Relaxed structures: In0.4375Ga0.5625As/In0.3125Al0.6875P on GaAs(001)

Each layer is strained to the substrate's lattice, and an alloy is one quasirandom cell.

A superlattice of the two layers (Al15As24Ga14In19P24), relaxed in r2SCAN:
96
Lattice="7.9917 0 0 0 7.9917 0 0 0 34.6521" pbc="T T T"
In 0.001 4.028 0.835
Ga 3.984 4.026 0.816
Ga 3.983 7.959 0.848
In 7.991 7.954 0.783
As 5.881 3.993 2.339
As 2.102 4.095 2.319
As 2.069 7.894 2.331
As 5.912 0.005 2.354
In 2.035 2.008 3.829
Ga 5.936 2.012 3.773
Ga 2.047 5.984 3.81
Ga 5.946 5.984 3.755
As 7.977 5.918 5.128
As 7.863 2.093 5.246
As 4.014 5.996 5.258
As 4.11 1.991 5.373
Ga 4.03 4.03 6.711
Ga 7.939 4.045 6.695
Ga 4.044 7.954 6.72
In 7.95 7.963 6.725
As 1.997 4.002 8.05
As 2.11 0.004 8.152
As 5.976 4.104 8.183
As 5.884 7.894 8.282
In 2.075 2.03 9.744
In 2.058 5.97 9.744
Ga 5.934 5.976 9.747
In 5.94 2.028 9.751
As 7.887 6.002 11.153
As 0.011 1.985 11.273
As 4.105 5.971 11.367
As 4.01 2.014 11.488
In 7.944 4.032 12.814
Ga 4.042 7.954 12.827
Ga 4.044 4.029 12.856
In 7.945 7.95 12.854
As 2.085 4.1 14.263
As 2.11 7.887 14.288
As 5.878 0 14.44
As 5.907 3.995 14.419
In 2.054 2.011 15.782
Ga 2.06 5.978 15.775
Ga 5.935 5.981 15.841
Ga 5.925 2.011 15.852
As 0.03 5.993 17.118
As 7.911 1.993 17.235
As 3.965 5.892 17.297
As 4.064 2.098 17.414
In 0.019 4.032 18.814
In 0.021 7.95 18.817
Al 3.982 4.031 18.882
In 3.976 7.955 18.864
P 5.913 4.113 20.237
P 2.081 3.997 20.329
P 6.008 7.882 20.324
P 1.985 0.001 20.418
Al 2.008 2.012 21.695
In 5.987 2.019 21.672
Al 2.008 5.98 21.687
Al 5.986 5.979 21.673
P 4.012 5.992 23.004
P 7.978 5.978 22.99
P 0.094 2.006 23.098
P 3.904 1.998 23.113
Al 4 4.025 24.356
Al 7.989 4.022 24.353
Al 4 7.96 24.359
Al 7.989 7.958 24.356
P 1.997 4.105 25.616
P 2.006 7.882 25.641
P 5.997 3.993 25.683
P 5.985 7.99 25.707
In 2.01 2.012 27.032
Al 5.985 2.012 27.038
Al 2.007 5.977 27.029
Al 5.987 5.976 27.027
P 0.011 5.989 28.302
P 7.893 1.996 28.417
P 3.987 5.891 28.351
P 4.097 2.096 28.466
Al 3.998 4.029 29.835
In 3.995 7.956 29.828
In 0.009 4.029 29.899
In 0.011 7.953 29.894
P 2.135 3.996 31.326
P 5.867 4.11 31.265
P 2.036 0.001 31.419
P 5.969 7.884 31.359
Al 2.06 2.016 32.693
In 5.931 2.022 32.699
Al 2.056 5.976 32.685
Al 5.94 5.975 32.698
P 7.989 5.964 33.878
P 0.104 2.019 33.989
P 4.003 5.997 34.102
P 3.892 1.994 34.211
